Relaxed structures: Cmcm Nb2B3(010) on Pm-3m KTaO3(110)

6 cells of Nb2B3(010) on 3 of KTaO3(110), with [100] along [1-11]; the film is strained by +4.5% and +4.1% in the plane and −1.8% along its normal. The learned potential PET-MAD placed the film on the substrate, for up to three pairs of terminations. DFT then relaxed up to 6 Å on each side of the interface, with the rest of the substrate held and the rest of the film rigid, and the same atoms of each slab alone.

The interface (72 B, 21 K, 48 Nb, 63 O and 21 Ta atoms), relaxed in r2SCAN+rVV10:
225
Lattice="3.982 5.6315 0 -7.9641 5.6315 0 0 0 51.2" pbc="T T F"
O -1.989 3.974 6.592
O 1.993 3.974 6.592
O -1.989 9.606 6.592
K -3.984 5.551 7.358
K -0.002 5.551 7.358
K -3.984 11.183 7.358
O 0 2.581 7.947
O -3.982 8.213 7.947
O 0 8.213 7.947
Ta -1.999 2.902 8.027
Ta 1.983 2.902 8.027
Ta -1.999 8.534 8.027
O -5.972 6.767 9.142
O -1.99 6.767 9.142
O 1.992 6.767 9.142
O -1.994 4.091 9.429
O 1.988 4.091 9.429
O -1.994 9.723 9.429
Ta -5.974 5.68 10.715
Ta -1.992 5.68 10.715
Ta 1.99 5.68 10.715
K -3.984 2.818 10.769
K -0.002 2.818 10.769
O -3.982 5.622 10.753
O 0 5.622 10.753
K -3.984 8.449 10.769
O -3.982 11.254 10.753
O -1.991 1.408 12.13
O -5.973 4.224 12.13
O -1.991 4.224 12.13
O 1.991 4.224 12.13
O -5.973 7.039 12.13
O -1.991 7.039 12.13
K 0 0 13.538
O -3.982 2.816 13.538
Ta -1.991 2.816 13.538
O 0 2.816 13.538
Ta 1.991 2.816 13.538
K -3.982 5.631 13.538
K 0 5.631 13.538
O -3.982 8.447 13.538
Ta -1.991 8.447 13.538
O -1.991 1.408 14.946
O -5.973 4.224 14.946
O -1.991 4.224 14.946
O 1.991 4.224 14.946
O -5.973 7.039 14.946
O -1.991 7.039 14.946
O 0 0 16.354
K -3.982 2.816 16.354
K 0 2.816 16.354
Ta -5.973 5.631 16.354
O -3.982 5.631 16.354
Ta -1.991 5.631 16.354
O 0 5.631 16.354
Ta 1.991 5.631 16.354
K -3.982 8.447 16.354
O -1.991 1.408 17.762
O -5.973 4.224 17.762
O -1.991 4.224 17.762
O 1.991 4.224 17.762
O -5.973 7.039 17.762
O -1.991 7.039 17.762
K 0 0 19.169
O -3.982 2.816 19.169
Ta -1.991 2.816 19.169
O 0 2.816 19.169
Ta 1.991 2.816 19.169
K -3.982 5.631 19.169
K 0 5.631 19.169
O -3.982 8.447 19.169
Ta -1.991 8.447 19.169
O 1.991 4.25 20.537
O -1.998 4.269 20.543
O -1.989 1.444 20.61
O -5.971 4.24 20.579
O -1.993 7.043 20.621
O -5.959 7.068 20.61
Ta -2 5.596 21.939
K 0.007 8.409 21.911
K 0.002 2.771 22.009
Ta 1.98 5.535 22.03
O -7.949 5.627 22.024
O -3.967 5.646 21.996
O -0.022 5.63 21.997
Ta -5.975 5.729 22.007
K -3.978 8.465 22.01
O -1.988 4.026 23.28
O 1.954 4.097 23.262
O -5.844 4.172 23.346
O -5.957 7.03 23.492
O -2.01 7.006 23.509
O 1.949 6.953 23.525
K -0.131 5.487 24.632
K -4.026 5.802 24.614
K -7.853 5.7 24.668
Ta -1.912 8.52 24.744
Ta -2.019 2.795 24.815
O -0.05 2.768 25.111
O -3.897 8.476 25.115
Ta 2.04 2.934 25.176
O -0.064 8.05 25.237
O 2.024 4.784 25.559
O -2.319 4.496 25.657
O -5.987 4.545 25.927
Nb -3.189 8.958 27.323
Nb 0.035 2.389 27.359
Nb -5.382 5.953 27.423
Nb -0.617 7.181 27.443
Nb 2.004 5.137 27.491
Nb -2.639 4.255 27.552
B -5.592 8.428 28.027
B -2.296 1.887 28.129
B -2.996 6.582 28.15
B -0.291 4.746 28.175
B -7.663 5.673 28.16
B -4.899 3.741 28.282
B -0.976 0.987 29.044
B 1.013 3.747 29.049
B -4.308 7.505 29.007
B -3.606 2.797 29.117
B -6.291 4.704 29.084
B -1.623 5.683 29.054
Nb -6.624 7.061 29.947
Nb -4.603 9.838 29.944
Nb -1.284 3.291 29.986
Nb -3.965 5.209 30.007
Nb 0.668 6.146 29.988
Nb -1.999 7.964 29.968
B 1.021 3.762 30.849
B -4.296 7.534 30.836
B -0.975 0.955 30.854
B -3.623 2.823 30.882
B -6.288 4.709 30.867
B -1.631 5.654 30.865
B -2.29 1.893 31.737
B -4.961 3.76 31.733
B -0.303 4.71 31.723
B -7.611 5.647 31.718
B -2.961 6.597 31.734
B -5.619 8.456 31.719
Nb 0.026 2.362 32.604
Nb -2.629 4.24 32.604
Nb 2.017 5.178 32.604
Nb -5.284 6.117 32.604
Nb -0.638 7.055 32.604
Nb -3.293 8.932 32.604
B -2.299 1.893 33.506
B -4.954 3.77 33.506
B -0.308 4.709 33.506
B -7.608 5.647 33.506
B -2.963 6.586 33.506
B -5.617 8.463 33.506
B -0.972 0.955 34.469
B -3.626 2.832 34.469
B 1.019 3.77 34.469
B -6.281 4.709 34.469
B -1.635 5.647 34.469
B -4.29 7.525 34.469
Nb -1.303 3.301 35.152
Nb -3.958 5.179 35.152
Nb 0.688 6.117 35.152
Nb -6.612 7.056 35.152
Nb -1.967 7.994 35.152
Nb -4.621 9.871 35.152
Nb -0.972 0.955 36.991
Nb -3.626 2.832 36.991
Nb 1.019 3.771 36.991
Nb -6.281 4.709 36.991
Nb -1.635 5.648 36.991
Nb -4.29 7.525 36.991
B -1.302 3.3 37.675
B -3.957 5.177 37.675
B 0.689 6.116 37.675
B -6.612 7.054 37.675
B -1.966 7.993 37.675
B -4.621 9.87 37.675
B 0.026 2.362 38.638
B -2.629 4.239 38.638
B 2.017 5.178 38.638
B -5.284 6.116 38.638
B -0.638 7.055 38.638
B -3.293 8.932 38.638
Nb -2.297 1.893 39.539
Nb -4.952 3.77 39.539
Nb -0.306 4.709 39.539
Nb -7.606 5.647 39.539
Nb -2.961 6.586 39.539
Nb -5.615 8.463 39.539
B 0.024 2.361 40.397
B -2.63 4.239 40.397
B 2.015 5.177 40.397
B -5.285 6.116 40.397
B -0.639 7.054 40.397
B -3.294 8.931 40.397
B -1.304 3.3 41.274
B -3.959 5.177 41.274
B 0.687 6.115 41.274
B -6.613 7.054 41.274
B -1.968 7.992 41.274
B -4.622 9.87 41.274
Nb -0.97 0.954 42.152
Nb -3.625 2.831 42.152
Nb 1.021 3.77 42.152
Nb -6.279 4.708 42.152
Nb -1.634 5.647 42.152
Nb -4.288 7.524 42.152
B -1.303 3.298 43.044
B -3.958 5.175 43.044
B 0.688 6.114 43.044
B -6.612 7.052 43.044
B -1.967 7.991 43.044
B -4.621 9.868 43.044
B 0.025 2.359 43.975
B -2.63 4.236 43.975
B 2.016 5.175 43.975
B -5.285 6.113 43.975
B -0.639 7.052 43.975
B -3.294 8.929 43.975
Nb -2.296 1.891 44.623
Nb -4.951 3.768 44.623
Nb -0.305 4.706 44.623
Nb -7.606 5.645 44.623
Nb -2.96 6.583 44.623
Nb -5.615 8.461 44.623

The strained slab of Cmcm Nb2B3(010) alone (72 B and 48 Nb atoms), relaxed in r2SCAN+rVV10:
120
Lattice="3.982 5.6315 0 -7.9641 5.6315 0 0 0 30.24" pbc="T T F"
Nb 0.03 2.407 6.535
Nb -2.625 4.285 6.535
Nb 2.021 5.224 6.535
Nb -5.28 6.162 6.535
Nb -0.633 7.101 6.535
Nb -3.288 8.978 6.535
B -2.293 1.939 7.176
B -4.948 3.816 7.176
B -0.302 4.754 7.176
B -7.602 5.693 7.176
B -2.956 6.631 7.176
B -5.611 8.508 7.176
B -0.966 1 8.086
B -3.62 2.877 8.085
B 1.026 3.816 8.085
B -6.275 4.754 8.085
B -1.629 5.693 8.085
B -4.284 7.57 8.085
Nb -1.297 3.347 9.016
Nb -3.952 5.224 9.016
Nb 0.694 6.162 9.016
Nb -6.607 7.101 9.016
Nb -1.961 8.04 9.016
Nb -4.616 9.916 9.016
B -0.966 1 9.904
B -3.62 2.877 9.904
B 1.025 3.816 9.904
B -6.275 4.754 9.904
B -1.629 5.693 9.904
B -4.284 7.57 9.904
B -2.293 1.939 10.77
B -4.948 3.816 10.77
B -0.302 4.754 10.769
B -7.602 5.693 10.77
B -2.957 6.632 10.769
B -5.611 8.509 10.769
Nb 0.031 2.408 11.652
Nb -2.624 4.285 11.652
Nb 2.022 5.224 11.652
Nb -5.279 6.162 11.652
Nb -0.633 7.101 11.652
Nb -3.288 8.978 11.652
B -2.294 1.938 12.554
B -4.949 3.816 12.554
B -0.303 4.754 12.554
B -7.603 5.693 12.554
B -2.958 6.631 12.554
B -5.612 8.508 12.554
B -0.967 1 13.517
B -3.622 2.877 13.517
B 1.024 3.816 13.517
B -6.276 4.754 13.517
B -1.631 5.693 13.517
B -4.285 7.57 13.517
Nb -1.298 3.347 14.199
Nb -3.953 5.224 14.199
Nb 0.693 6.163 14.199
Nb -6.607 7.101 14.199
Nb -1.962 8.04 14.199
Nb -4.616 9.917 14.199
Nb -0.967 1 16.038
Nb -3.622 2.878 16.038
Nb 1.024 3.816 16.038
Nb -6.276 4.755 16.038
Nb -1.631 5.693 16.038
Nb -4.285 7.571 16.038
B -1.298 3.345 16.723
B -3.952 5.222 16.723
B 0.694 6.161 16.723
B -6.607 7.099 16.723
B -1.961 8.038 16.723
B -4.616 9.915 16.723
B 0.031 2.408 17.685
B -2.624 4.285 17.685
B 2.022 5.223 17.685
B -5.279 6.162 17.685
B -0.633 7.1 17.685
B -3.288 8.978 17.685
Nb -2.292 1.939 18.586
Nb -4.947 3.816 18.586
Nb -0.301 4.754 18.586
Nb -7.602 5.693 18.586
Nb -2.956 6.631 18.586
Nb -5.61 8.509 18.586
B 0.029 2.407 19.445
B -2.625 4.284 19.445
B 2.02 5.223 19.445
B -5.28 6.161 19.445
B -0.634 7.1 19.445
B -3.289 8.977 19.445
B -1.299 3.345 20.321
B -3.954 5.222 20.321
B 0.692 6.161 20.321
B -6.609 7.099 20.321
B -1.963 8.038 20.321
B -4.618 9.915 20.321
Nb -0.965 1 21.2
Nb -3.62 2.877 21.2
Nb 1.026 3.815 21.2
Nb -6.274 4.754 21.2
Nb -1.629 5.692 21.2
Nb -4.283 7.57 21.2
B -1.298 3.343 22.092
B -3.953 5.221 22.092
B 0.693 6.159 22.092
B -6.608 7.098 22.092
B -1.962 8.036 22.092
B -4.617 9.914 22.092
B 0.029 2.404 23.023
B -2.625 4.282 23.023
B 2.02 5.22 23.023
B -5.28 6.159 23.023
B -0.634 7.097 23.023
B -3.289 8.975 23.023
Nb -2.291 1.936 23.671
Nb -4.946 3.813 23.671
Nb -0.3 4.752 23.671
Nb -7.601 5.69 23.671
Nb -2.955 6.629 23.671
Nb -5.61 8.506 23.671
